Relaxed structures from a DFT study of interstitial Ni at the 90° Shockley partial in Si (Fd-3m)

They can include metastable forms and reference structures, such as a clean host or a free molecule. Learned potentials proposed many of the starting structures, and made any amorphous part.

The defect in the dipole's cell (NiSi576), relaxed in r2SCAN:
577
Lattice="18.8602 -18.9094 0.0129 21.0645 18.9094 -0.0214 0 0 15.3992" pbc="T T T"
Si 19.641 -16.15 0.019
Si 21.829 -15.349 0.02
Si 15.086 -12.984 0.01
Si 21.739 -12.992 0.014
Si 17.303 -12.192 0.016
Si 23.923 -12.164 0.012
Si 10.548 -9.857 0.014
Si 17.268 -9.829 0.012
Si 23.897 -9.823 0.008
Si 19.492 -9.047 0.011
Si 19.522 -6.688 0.011
Si 26.121 -6.707 -0.001
Si 8.259 -5.882 0.01
Si 15.071 -5.894 0.005
Si 21.75 -5.9 0.008
Si 28.332 -5.946 0.021
Si 28.365 -3.606 0.028
Si 15.169 -3.529 0.004
Si 21.854 -3.541 0.008
Si 3.681 -2.757 0.02
Si 17.443 -2.755 0.004
Si 24.088 -2.753 -0.001
Si 17.739 -0.406 0.013
Si 1.083 0.396 0.03
Si 19.977 0.398 -0.006
Si 20.258 2.748 0.006
Si 7.34 2.79 0.002
Si 34.036 2.765 -0.007
Si 13.744 2.894 0.017
Si 29.315 3.438 0.045
Si 22.507 3.543 0.005
Si 15.953 3.605 0.007
Si 36.249 3.565 -0.001
Si 29.359 5.835 0.022
Si 16.016 5.94 0.009
Si 22.617 5.901 0.004
Si 18.226 6.71 0.003
Si 24.861 6.678 0.007
Si 31.607 6.653 -0.008
Si 24.893 9.045 0.004
Si 11.644 9.061 -0.01
Si 18.248 9.056 0.005
Si 13.85 9.824 0.024
Si 20.457 9.846 -0.002
Si 27.128 9.829 0.014
Si 20.424 12.2 -0.005
Si 27.103 12.205 0.002
Si 16.023 12.936 -0.012
Si 22.632 12.994 -0.004
Si 22.538 15.353 -0.006
Si 18.112 16.124 -0.007
Si 30.573 -2.883 0.146
Si 3.349 -0.398 0.081
Si 7.63 0.428 0.072
Si 13.828 12.156 0.055
Si 13.349 0.613 0.263
Si 31.08 -0.641 0.62
Si 11.135 0.616 1.255
Si 33.263 -0.697 1.603
Si 11.72 -3.423 1.806
Si 10.579 2.867 1.76
Si 16.32 -16.145 1.947
Si 18.523 -15.346 1.945
Si 18.426 -12.987 1.939
Si 25.025 -12.96 1.923
Si 13.917 -12.246 1.938
Si 20.633 -12.197 1.937
Si 13.896 -9.856 1.93
Si 20.599 -9.841 1.933
Si 27.187 -9.821 1.907
Si 16.137 -9.057 1.939
Si 29.405 -9.099 1.926
Si 9.43 -9.039 1.943
Si 22.807 -9.042 1.934
Si 29.4 -6.78 1.932
Si 16.169 -6.682 1.941
Si 22.835 -6.692 1.932
Si 9.435 -6.635 1.931
Si 18.416 -5.905 1.937
Si 25.05 -5.91 1.925
Si 11.687 -5.822 1.869
Si 25.139 -3.558 1.928
Si 4.834 -3.534 1.95
Si 18.519 -3.542 1.94
Si 33.759 -2.934 1.943
Si 20.77 -2.751 1.93
Si 14.058 -2.7 1.908
Si 21.046 -0.399 1.913
Si 27.607 -0.428 1.882
Si 23.318 0.389 1.862
Si 37.713 0.403 1.917
Ni 33.68 1.468 1.856
Si 23.616 2.739 1.919
Si 4.076 2.76 1.935
Si 16.966 2.756 1.937
Si 19.192 3.546 1.933
Si 25.908 3.49 1.916
Si 6.227 3.607 1.905
Si 12.712 3.73 1.921
Si 32.732 5.844 1.918
Si 19.297 5.901 1.929
Si 25.986 5.867 1.921
Si 12.735 6.037 1.931
Si 14.95 6.739 1.935
Si 21.522 6.696 1.928
Si 8.342 6.766 1.862
Si 28.266 9.031 1.938
Si 14.954 9.066 1.945
Si 21.556 9.056 1.927
Si 17.153 9.847 1.93
Si 23.781 9.845 1.926
Si 17.119 12.19 1.929
Si 23.756 12.21 1.924
Si 19.314 12.979 1.923
Si 25.979 13.009 1.927
Si 19.219 15.326 1.915
Si 21.399 16.142 1.917
Si 21.083 18.502 1.926
Si 31.593 -6.016 2.018
Si 27.354 -2.787 1.956
Si 7.057 -2.705 1.957
Si 14.53 -0.372 2.009
Si 4.479 0.414 2.002
Si 16.748 0.401 1.961
Si 30.336 2.658 2.042
Si 32.645 3.467 1.964
Si 28.247 6.632 1.961
Si 31.569 -3.692 2.084
Si 6.792 -0.339 2.107
Si 29.806 0.338 2.313
Si 11.234 -0.341 3.462
Si 34.31 0.304 3.708
Si 9.469 3.683 3.695
Si 26.09 -9.07 3.839
Si 12.777 -9.03 3.848
Si 26.094 -6.743 3.849
Si 12.793 -6.63 3.825
Si 24.074 -2.76 3.848
Si 10.659 -2.648 3.754
Si 24.291 -0.406 3.824
Si 36.599 -0.44 3.792
Si 1.104 0.404 3.848
Si 26.508 0.368 3.775
Si 34.011 2.723 3.842
Si 13.685 2.783 3.827
Si 22.521 3.54 3.845
Si 36.223 3.548 3.844
Si 22.628 5.903 3.848
Si 9.451 6.007 3.764
Si 24.875 6.683 3.844
Si 24.91 9.059 3.846
Si 27.146 12.253 3.848
Si 22.621 12.984 3.847
Si 22.52 15.341 3.843
Si 18.125 16.127 3.842
Si 19.648 -16.146 3.87
Si 21.833 -15.342 3.871
Si 15.078 -13 3.863
Si 21.736 -12.992 3.863
Si 17.298 -12.205 3.862
Si 23.928 -12.194 3.858
Si 10.546 -9.865 3.866
Si 23.891 -9.851 3.855
Si 17.268 -9.842 3.859
Si 19.492 -9.056 3.858
Si 19.523 -6.698 3.857
Si 28.309 -6.041 3.853
Si 15.055 -5.868 3.864
Si 21.747 -5.903 3.856
Si 8.322 -5.802 3.865
Si 28.331 -3.734 3.861
Si 34.827 -3.615 3.901
Si 15.128 -3.492 3.87
Si 21.848 -3.549 3.852
Si 8.31 -3.387 3.855
Si 3.656 -2.766 3.866
Si 17.422 -2.742 3.866
Si 3.335 -0.406 3.872
Si 17.723 -0.393 3.921
Si 13.431 0.426 3.901
Si 19.995 0.397 3.871
Si 20.27 2.748 3.855
Si 26.965 2.697 3.884
Si 7.295 2.892 3.857
Si 15.902 3.554 3.857
Si 29.353 5.823 3.915
Si 15.993 5.906 3.859
Si 31.607 6.641 3.858
Si 18.208 6.688 3.853
Si 11.643 6.772 3.852
Si 18.238 9.038 3.851
Si 11.639 9.092 3.859
Si 13.857 9.816 3.878
Si 20.447 9.835 3.853
Si 27.149 9.861 3.856
Si 13.842 12.138 3.909
Si 20.416 12.19 3.851
Si 16.022 12.952 3.866
Si 30.466 -2.872 4.021
Si 29.292 3.424 3.992
Si 7.704 0.602 4.124
Si 29.908 -0.62 4.521
Si 9.907 0.607 5.124
Si 27.695 -0.616 5.518
Si 10.446 2.851 5.628
Si 11.71 -3.433 5.739
Si 33.412 -0.411 5.72
Si 37.706 0.394 5.713
Si 8.358 6.748 5.714
Si 21.109 18.509 5.749
Si 16.307 -16.155 5.789
Si 18.513 -15.356 5.796
Si 18.416 -12.997 5.791
Si 25.024 -12.944 5.796
Si 13.941 -12.206 5.784
Si 20.625 -12.207 5.789
Si 20.589 -9.851 5.786
Si 13.915 -9.83 5.771
Si 27.196 -9.828 5.759
Si 22.797 -9.059 5.78
Si 29.401 -9.065 5.794
Si 9.428 -9.043 5.792
Si 16.151 -9.047 5.782
Si 16.181 -6.68 5.778
Si 22.818 -6.713 5.781
Si 29.399 -6.742 5.801
Si 9.433 -6.643 5.787
Si 31.604 -6 5.842
Si 18.426 -5.905 5.781
Si 25.028 -5.944 5.775
Si 11.681 -5.831 5.764
Si 4.819 -3.551 5.782
Si 25.09 -3.609 5.777
Si 18.532 -3.547 5.779
Si 27.299 -2.898 5.766
Si 20.782 -2.751 5.779
Si 33.704 -2.78 5.791
Si 7.027 -2.708 5.772
Si 14.018 -2.694 5.818
Si 21.062 -0.402 5.79
Si 4.318 0.408 5.823
Si 16.589 0.407 5.845
Si 23.3 0.402 5.771
Si 16.954 2.75 5.784
Si 4.08 2.772 5.784
Si 23.592 2.752 5.783
Si 19.188 3.539 5.777
Si 25.862 3.528 5.787
Si 32.849 3.496 5.783
Si 6.237 3.63 5.801
Si 12.659 3.583 5.754
Si 12.704 5.928 5.762
Si 19.295 5.898 5.777
Si 25.971 5.894 5.78
Si 32.786 5.873 5.771
Si 14.916 6.695 5.784
Si 21.523 6.687 5.774
Si 28.227 6.666 5.81
Si 14.937 9.034 5.799
Si 21.556 9.047 5.775
Si 28.257 9.051 5.788
Si 17.145 9.814 5.778
Si 23.781 9.833 5.773
Si 17.123 12.155 5.777
Si 23.751 12.198 5.77
Si 19.309 12.981 5.775
Si 25.972 12.994 5.771
Si 19.222 15.337 5.774
Si 21.407 16.145 5.77
Si 31.582 -3.676 5.893
Si 6.527 -0.374 5.884
Si 14.266 -0.333 5.947
Si 30.622 2.678 5.887
Si 31.223 0.374 6.168
Si 9.814 -0.373 7.309
Si 26.774 0.331 7.534
Si 10.409 -2.681 7.596
Si 24.452 -0.411 7.638
Si 34.518 0.373 7.613
Si 9.466 3.676 7.587
Si 9.443 5.998 7.641
Si 19.645 -16.149 7.721
Si 21.832 -15.347 7.721
Si 15.073 -12.996 7.714
Si 21.741 -12.99 7.714
Si 17.294 -12.201 7.716
Si 23.925 -12.161 7.712
Si 10.55 -9.865 7.715
Si 17.263 -9.836 7.712
Si 23.9 -9.819 7.708
Si 12.786 -9.051 7.698
Si 19.489 -9.051 7.711
Si 26.108 -9.038 7.685
Si 12.815 -6.666 7.675
Si 19.52 -6.691 7.711
Si 26.129 -6.699 7.699
Si 8.259 -5.882 7.711
Si 15.071 -5.895 7.705
Si 21.748 -5.902 7.707
Si 28.341 -5.932 7.721
Si 28.385 -3.587 7.728
Si 34.808 -3.63 7.689
Si 8.185 -3.509 7.699
Si 15.168 -3.529 7.704
Si 21.853 -3.543 7.708
Si 3.681 -2.757 7.722
Si 17.442 -2.756 7.704
Si 24.088 -2.753 7.699
Si 17.738 -0.406 7.713
Si 36.727 -0.411 7.667
Si 1.086 0.397 7.734
Si 19.977 0.398 7.694
Si 20.256 2.747 7.707
Si 27.021 2.692 7.667
Si 34.013 2.706 7.714
Si 7.341 2.791 7.701
Si 13.744 2.894 7.716
Si 29.329 3.434 7.748
Si 22.505 3.543 7.708
Si 36.225 3.548 7.703
Si 15.953 3.605 7.707
Si 29.362 5.83 7.721
Si 16.016 5.94 7.709
Si 22.617 5.901 7.705
Si 31.611 6.642 7.695
Si 11.647 6.74 7.682
Si 18.226 6.71 7.704
Si 24.861 6.678 7.707
Si 24.893 9.045 7.704
Si 11.644 9.062 7.69
Si 18.248 9.056 7.707
Si 13.85 9.825 7.724
Si 20.457 9.847 7.7
Si 27.128 9.829 7.715
Si 20.424 12.201 7.7
Si 27.103 12.205 7.702
Si 16.021 12.943 7.69
Si 22.632 12.994 7.697
Si 22.538 15.353 7.696
Si 18.105 16.134 7.691
Si 3.351 -0.398 7.784
Si 7.63 0.428 7.771
Si 13.828 12.158 7.756
Si 30.598 -2.855 7.853
Si 13.349 0.613 7.963
Si 31.137 -0.611 8.354
Si 11.136 0.617 8.954
Si 33.338 -0.606 9.367
Si 11.72 -3.423 9.505
Si 10.579 2.867 9.459
Si 16.323 -16.146 9.643
Si 18.525 -15.345 9.645
Si 18.424 -12.988 9.638
Si 25.026 -12.959 9.622
Si 13.898 -12.255 9.637
Si 20.632 -12.197 9.637
Si 13.894 -9.862 9.629
Si 20.599 -9.841 9.633
Si 27.188 -9.82 9.606
Si 16.134 -9.062 9.639
Si 29.406 -9.097 9.625
Si 9.432 -9.041 9.642
Si 22.807 -9.042 9.634
Si 29.401 -6.777 9.631
Si 16.167 -6.685 9.641
Si 22.835 -6.692 9.631
Si 9.436 -6.636 9.63
Si 18.414 -5.907 9.637
Si 25.051 -5.909 9.624
Si 11.687 -5.823 9.569
Si 25.141 -3.558 9.626
Si 4.835 -3.534 9.65
Si 18.518 -3.543 9.639
Si 33.749 -2.895 9.634
Si 20.769 -2.752 9.629
Si 14.057 -2.7 9.608
Si 21.046 -0.4 9.612
Si 27.609 -0.428 9.579
Si 23.318 0.389 9.562
Si 37.708 0.403 9.62
Si 23.619 2.738 9.618
Si 4.08 2.761 9.634
Si 16.965 2.756 9.637
Si 32.733 3.388 9.63
Si 19.191 3.546 9.633
Si 25.912 3.489 9.615
Si 6.23 3.608 9.605
Si 12.712 3.73 9.621
Si 32.721 5.802 9.619
Si 19.297 5.901 9.629
Si 25.989 5.866 9.621
Si 12.736 6.037 9.63
Si 14.95 6.739 9.634
Si 21.522 6.696 9.628
Si 8.344 6.767 9.561
Si 28.267 9.029 9.638
Si 14.954 9.066 9.645
Si 21.556 9.055 9.628
Si 17.153 9.85 9.63
Si 23.781 9.846 9.626
Si 17.116 12.193 9.629
Si 23.756 12.21 9.625
Si 19.309 12.988 9.624
Si 25.979 13.009 9.627
Si 19.21 15.339 9.618
Si 21.396 16.143 9.618
Si 21.081 18.502 9.629
Si 31.594 -6.012 9.719
Si 27.358 -2.786 9.655
Si 7.058 -2.705 9.657
Si 14.53 -0.373 9.709
Si 4.481 0.414 9.703
Si 16.747 0.401 9.661
Si 30.383 2.647 9.731
Si 28.25 6.629 9.659
Si 31.576 -3.688 9.785
Si 6.794 -0.339 9.807
Si 29.806 0.339 10.011
Si 11.234 -0.341 11.162
Si 34.245 0.338 11.385
Si 9.469 3.683 11.395
Si 26.09 -9.07 11.538
Si 12.777 -9.03 11.546
Si 26.093 -6.743 11.549
Si 12.793 -6.63 11.524
Si 24.074 -2.76 11.545
Si 10.659 -2.648 11.453
Si 24.294 -0.406 11.522
Si 36.561 -0.415 11.49
Si 1.103 0.404 11.548
Si 26.513 0.368 11.473
Si 33.984 2.704 11.528
Si 13.685 2.783 11.527
Si 22.521 3.539 11.543
Si 36.21 3.532 11.538
Si 22.629 5.902 11.547
Si 9.451 6.007 11.463
Si 24.876 6.683 11.543
Si 18.238 9.038 11.55
Si 24.911 9.059 11.545
Si 20.414 12.193 11.548
Si 27.147 12.253 11.547
Si 22.621 12.985 11.547
Si 22.519 15.341 11.542
Si 18.106 16.147 11.541
Si 19.652 -16.146 11.567
Si 21.836 -15.342 11.569
Si 15.066 -13.011 11.558
Si 21.736 -12.991 11.561
Si 17.29 -12.213 11.561
Si 23.928 -12.194 11.557
Si 10.548 -9.869 11.562
Si 23.891 -9.851 11.555
Si 17.264 -9.848 11.558
Si 19.489 -9.06 11.557
Si 19.522 -6.7 11.556
Si 28.308 -6.042 11.552
Si 15.055 -5.869 11.563
Si 21.746 -5.905 11.554
Si 8.322 -5.802 11.563
Si 28.331 -3.735 11.56
Si 34.813 -3.606 11.589
Si 15.128 -3.492 11.569
Si 21.848 -3.55 11.55
Si 8.311 -3.387 11.554
Si 3.655 -2.766 11.565
Si 17.422 -2.742 11.566
Si 3.335 -0.406 11.571
Si 17.723 -0.393 11.621
Si 13.431 0.426 11.6
Si 19.995 0.396 11.571
Si 20.27 2.748 11.554
Si 26.982 2.697 11.576
Si 7.296 2.893 11.557
Si 15.901 3.554 11.557
Si 29.356 5.822 11.615
Si 15.993 5.906 11.558
Si 31.608 6.636 11.553
Si 18.208 6.688 11.552
Si 11.643 6.772 11.551
Si 11.639 9.092 11.558
Si 13.857 9.815 11.577
Si 20.446 9.837 11.552
Si 27.15 9.86 11.554
Si 13.842 12.137 11.608
Si 16.018 12.959 11.564
Si 30.465 -2.873 11.719
Si 29.319 3.422 11.678
Si 7.705 0.603 11.824
Si 29.908 -0.621 12.213
Si 9.908 0.607 12.824
Si 27.696 -0.617 13.218
Si 10.446 2.851 13.328
Si 11.71 -3.433 13.439
Si 33.409 -0.411 13.43
Si 37.693 0.393 13.413
Si 8.357 6.747 13.413
Si 21.101 18.509 13.444
Si 16.308 -16.155 13.484
Si 18.514 -15.356 13.489
Si 18.416 -12.997 13.488
Si 25.024 -12.945 13.495
Si 13.941 -12.206 13.482
Si 20.624 -12.207 13.487
Si 20.589 -9.851 13.485
Si 13.915 -9.83 13.469
Si 27.195 -9.829 13.459
Si 22.796 -9.06 13.479
Si 29.401 -9.066 13.493
Si 9.428 -9.043 13.487
Si 16.152 -9.047 13.481
Si 16.181 -6.68 13.477
Si 22.817 -6.714 13.48
Si 29.398 -6.744 13.5
Si 9.434 -6.643 13.485
Si 31.603 -6.003 13.54
Si 18.426 -5.905 13.48
Si 25.027 -5.945 13.474
Si 11.681 -5.83 13.463
Si 4.819 -3.552 13.48
Si 25.087 -3.609 13.475
Si 18.532 -3.546 13.478
Si 27.296 -2.9 13.464
Si 20.782 -2.751 13.478
Si 33.703 -2.779 13.495
Si 7.028 -2.709 13.47
Si 14.018 -2.694 13.517
Si 21.063 -0.402 13.489
Si 4.319 0.408 13.522
Si 16.589 0.408 13.544
Si 23.302 0.402 13.47
Si 16.954 2.75 13.484
Si 4.08 2.772 13.483
Si 23.596 2.752 13.479
Si 19.188 3.539 13.476
Si 25.868 3.527 13.478
Si 32.842 3.505 13.481
Si 6.237 3.63 13.5
Si 12.659 3.584 13.454
Si 12.704 5.928 13.462
Si 19.295 5.898 13.476
Si 25.972 5.893 13.479
Si 32.783 5.88 13.473
Si 14.916 6.695 13.484
Si 21.523 6.687 13.473
Si 28.228 6.666 13.508
Si 14.937 9.034 13.498
Si 21.556 9.047 13.473
Si 28.258 9.051 13.486
Si 17.145 9.814 13.476
Si 23.781 9.833 13.472
Si 17.122 12.155 13.471
Si 23.751 12.198 13.468
Si 19.307 12.985 13.471
Si 25.972 12.993 13.47
Si 19.217 15.341 13.465
Si 21.404 16.146 13.468
Si 31.581 -3.68 13.591
Si 6.527 -0.374 13.583
Si 14.266 -0.333 13.646
Si 30.62 2.678 13.593
Si 31.216 0.371 13.862
Si 9.814 -0.373 15.009
Si 26.774 0.33 15.234
Si 10.408 -2.681 15.296
Si 24.452 -0.411 15.337
Si 34.533 0.377 15.31
Si 9.465 3.675 15.287
Si 9.442 5.998 15.34
Si 12.786 -9.05 15.396
Si 26.104 -9.044 15.384
Si 12.815 -6.665 15.374
Si 34.814 -3.638 15.384
Si 8.185 -3.509 15.398
Si 36.729 -0.423 15.372
Si 27.013 2.692 15.364
Si 11.647 6.739 15.382
